Relaxed structures from a DFT study of the reaction Ga(CH3)3(g) + H* → Ga(CH3)2* + CH4(g) (exchange with a surface group; the molecule's C atom bonds to the surface group's H atom, and the rest of the molecule stays on the surface) at a surface N atom on H-covered AlN(000-1)

They can include metastable forms and reference structures, such as a clean host or a free molecule. Learned potentials proposed many of the starting structures, and made any amorphous part.

A slab (Al48C3GaH36N51), relaxed in r2SCAN+rVV10 with the first 45 atoms held:
139
Lattice="10.7519 0 0 -5.3759 9.3114 0 0 0 27.5" pbc="T T F"
H 0.842 0.057 6
H 2.317 0.795 6
H 7.594 2.252 6
H 6.218 3.161 6
H 7.692 3.899 6
H 2.218 5.356 6
H 0.842 6.265 6
H 2.317 7.003 6
H -3.158 8.459 6
N 1.792 0 6.337
N 7.168 3.104 6.337
N 1.792 6.208 6.337
H 7.168 0 6.707
H -0.896 1.552 6.707
H 4.48 1.552 6.707
H 1.792 3.104 6.707
H -0.896 4.656 6.707
H 4.48 4.656 6.707
H -3.584 6.208 6.707
H -0.896 7.76 6.707
H 4.48 7.76 6.707
Al 1.792 0 8.287
Al 7.168 0 8.287
Al -0.896 1.552 8.287
Al 4.48 1.552 8.287
Al 1.792 3.104 8.287
Al 7.168 3.104 8.287
Al -0.896 4.656 8.287
Al 4.48 4.656 8.287
Al -3.584 6.208 8.287
Al 1.792 6.208 8.287
Al -0.896 7.76 8.287
Al 4.48 7.76 8.287
N 3.584 0 8.875
N 8.96 0 8.875
N 0.896 1.552 8.875
N 6.272 1.552 8.875
N -1.792 3.104 8.875
N 3.584 3.104 8.875
N 0.896 4.656 8.875
N 6.272 4.656 8.875
N -1.792 6.208 8.875
N 3.584 6.208 8.875
N -4.48 7.76 8.875
N 0.896 7.76 8.875
Al 8.959 -0.001 10.75
Al 3.584 3.105 10.75
Al -1.791 6.207 10.75
Al 3.579 0 10.765
Al 0.899 1.547 10.765
Al 6.275 1.557 10.764
Al 8.953 3.104 10.764
Al 0.898 4.658 10.759
Al 6.275 4.65 10.764
Al 3.581 6.208 10.759
Al -4.477 7.764 10.765
Al 0.897 7.757 10.759
N 1.792 0 11.39
N 4.481 1.554 11.367
N 9.854 1.551 11.367
N 1.791 3.108 11.373
N 7.168 3.104 11.397
N -0.893 4.656 11.373
N 4.478 4.659 11.373
N -3.583 6.206 11.366
N 1.792 6.207 11.383
N -0.892 7.758 11.373
N 4.477 7.757 11.373
N 1.79 9.308 11.373
Al 4.487 1.542 13.242
Al -0.891 1.563 13.242
Al 4.483 4.663 13.25
Al 7.156 6.206 13.242
Al 1.784 9.31 13.25
Al 1.792 0 13.29
Al 1.785 3.106 13.251
Al 7.168 3.104 13.299
Al -0.891 4.65 13.25
Al 1.792 6.207 13.265
Al -0.891 7.765 13.251
Al 4.482 7.752 13.251
N 3.604 0 13.863
N 8.96 0.004 13.871
N 6.264 1.533 13.875
N 0.886 1.569 13.863
N -1.772 3.107 13.875
N 3.587 3.102 13.871
N 0.896 4.66 13.89
N 6.259 4.672 13.875
N -1.795 6.205 13.871
N 3.58 6.206 13.89
N 6.262 7.743 13.863
N 0.9 7.757 13.89
Al 8.966 0.008 15.731
Al 3.588 3.094 15.731
Al -1.802 6.209 15.731
Al 3.517 0 15.757
Al 0.929 1.494 15.757
Al 6.306 1.607 15.771
Al 8.895 3.105 15.771
Al 6.303 4.599 15.771
Al 0.917 4.687 15.774
Al 3.546 6.21 15.774
Al 0.913 7.725 15.774
Al -4.446 7.817 15.757
N 1.792 0 16.281
N 4.483 1.545 16.332
N -0.892 1.557 16.332
N 1.797 3.099 16.307
N 7.168 3.104 16.296
N -0.896 4.664 16.336
N 4.473 4.652 16.336
N 7.161 6.208 16.332
N -0.902 7.758 16.307
N 4.482 7.766 16.307
N 1.799 9.307 16.336
N 1.792 6.207 16.41
H 1.802 3.097 17.329
H -0.906 7.755 17.329
H 4.48 7.771 17.329
H -0.888 1.541 17.355
H 4.466 1.551 17.355
H 4.464 4.637 17.359
H -0.904 4.679 17.359
H -3.578 6.219 17.355
H 1.816 9.307 17.359
Ga 1.791 6.206 18.479
H 0.546 3.834 18.846
H 4.466 6.308 18.85
H 0.368 8.473 18.857
H 2.283 3.694 19.163
C 1.424 4.372 19.22
C 3.562 6.803 19.222
H -0.633 7.042 19.155
C 0.386 7.44 19.222
H 3.724 7.886 19.162
H 1.244 4.533 20.289
H 3.511 6.57 20.29
H 0.608 7.504 20.292

A slab (Al48C2GaH32N51), relaxed in r2SCAN+rVV10 with the first 45 atoms held:
134
Lattice="10.7519 0 0 -5.3759 9.3114 0 0 0 27.5" pbc="T T F"
H 0.842 0.057 6
H 2.317 0.795 6
H 7.594 2.252 6
H 6.218 3.161 6
H 7.692 3.899 6
H 2.218 5.356 6
H 0.842 6.265 6
H 2.317 7.003 6
H -3.158 8.459 6
N 1.792 0 6.337
N 7.168 3.104 6.337
N 1.792 6.208 6.337
H 7.168 0 6.707
H -0.896 1.552 6.707
H 4.48 1.552 6.707
H 1.792 3.104 6.707
H -0.896 4.656 6.707
H 4.48 4.656 6.707
H -3.584 6.208 6.707
H -0.896 7.76 6.707
H 4.48 7.76 6.707
Al 1.792 0 8.287
Al 7.168 0 8.287
Al -0.896 1.552 8.287
Al 4.48 1.552 8.287
Al 1.792 3.104 8.287
Al 7.168 3.104 8.287
Al -0.896 4.656 8.287
Al 4.48 4.656 8.287
Al -3.584 6.208 8.287
Al 1.792 6.208 8.287
Al -0.896 7.76 8.287
Al 4.48 7.76 8.287
N 3.584 0 8.875
N 8.96 0 8.875
N 0.896 1.552 8.875
N 6.272 1.552 8.875
N -1.792 3.104 8.875
N 3.584 3.104 8.875
N 0.896 4.656 8.875
N 6.272 4.656 8.875
N -1.792 6.208 8.875
N 3.584 6.208 8.875
N -4.48 7.76 8.875
N 0.896 7.76 8.875
Al 3.585 3.102 10.749
Al -1.793 6.213 10.746
Al 3.577 0.001 10.77
Al 8.96 0 10.754
Al 0.901 1.544 10.764
Al 6.273 1.552 10.766
Al 8.953 3.097 10.761
Al 0.897 4.657 10.76
Al 6.274 4.651 10.764
Al 3.584 6.209 10.757
Al -4.477 7.771 10.766
Al 0.899 7.76 10.755
N 1.792 0.003 11.411
N -0.891 1.548 11.377
N 4.48 1.551 11.375
N 1.793 3.1 11.365
N 7.165 3.099 11.386
N -0.903 4.656 11.35
N 4.477 4.658 11.372
N -3.585 6.213 11.362
N 1.794 6.214 11.37
N -0.888 7.761 11.379
N 4.479 7.759 11.377
N 1.792 9.305 11.387
Al 1.792 3.093 13.242
Al -0.915 4.65 13.215
Al 1.796 6.215 13.244
Al 7.152 6.218 13.235
Al 1.789 0.015 13.323
Al 4.484 1.542 13.255
Al -0.875 1.561 13.26
Al 7.165 3.093 13.281
Al 4.483 4.657 13.25
Al -0.884 7.768 13.258
Al 4.484 7.757 13.254
Al 1.786 9.301 13.27
N 0.882 4.661 13.79
N 6.272 4.67 13.848
N 8.964 0.002 13.892
N 6.263 1.526 13.881
N 0.894 1.586 13.923
N -1.779 3.101 13.852
N 3.586 3.101 13.876
N -1.799 6.215 13.853
N 3.581 6.21 13.881
N 0.905 7.741 13.932
N 6.258 7.75 13.884
N -1.769 9.306 13.888
Al 0.881 4.646 15.626
Al 8.885 3.097 15.74
Al 6.319 4.593 15.733
Al -1.811 6.212 15.707
Al 3.52 0.003 15.782
Al 8.973 0.013 15.751
Al 6.294 1.599 15.774
Al 3.545 3.111 15.755
Al 3.547 6.188 15.759
Al 0.933 7.661 15.834
Al -4.449 7.836 15.777
Al 0.967 1.582 15.873
N -0.916 4.658 16.235
N 1.793 0.019 16.317
N 4.473 1.555 16.341
N 7.166 3.095 16.29
N 4.513 4.656 16.278
N 7.16 6.213 16.321
N 4.467 7.752 16.345
N -0.895 1.569 16.356
N 1.8 3.225 16.423
N 1.797 6.085 16.422
N -0.895 7.741 16.354
N 1.795 9.284 16.36
H 4.558 4.636 17.296
H -0.867 4.654 17.253
H -3.569 6.188 17.343
H 7.196 0.02 17.382
H 4.444 1.579 17.363
H 9.811 1.593 17.377
H -0.958 7.72 17.375
H 4.469 7.761 17.368
Ga 1.874 4.593 17.994
H -0.413 3.78 19.023
H 4.165 3.772 19.019
H -0.348 5.55 19.021
H 4.065 5.536 19.097
C 0.248 4.642 19.151
C 3.481 4.613 19.17
H 3.121 4.547 20.199
H 0.585 4.63 20.191
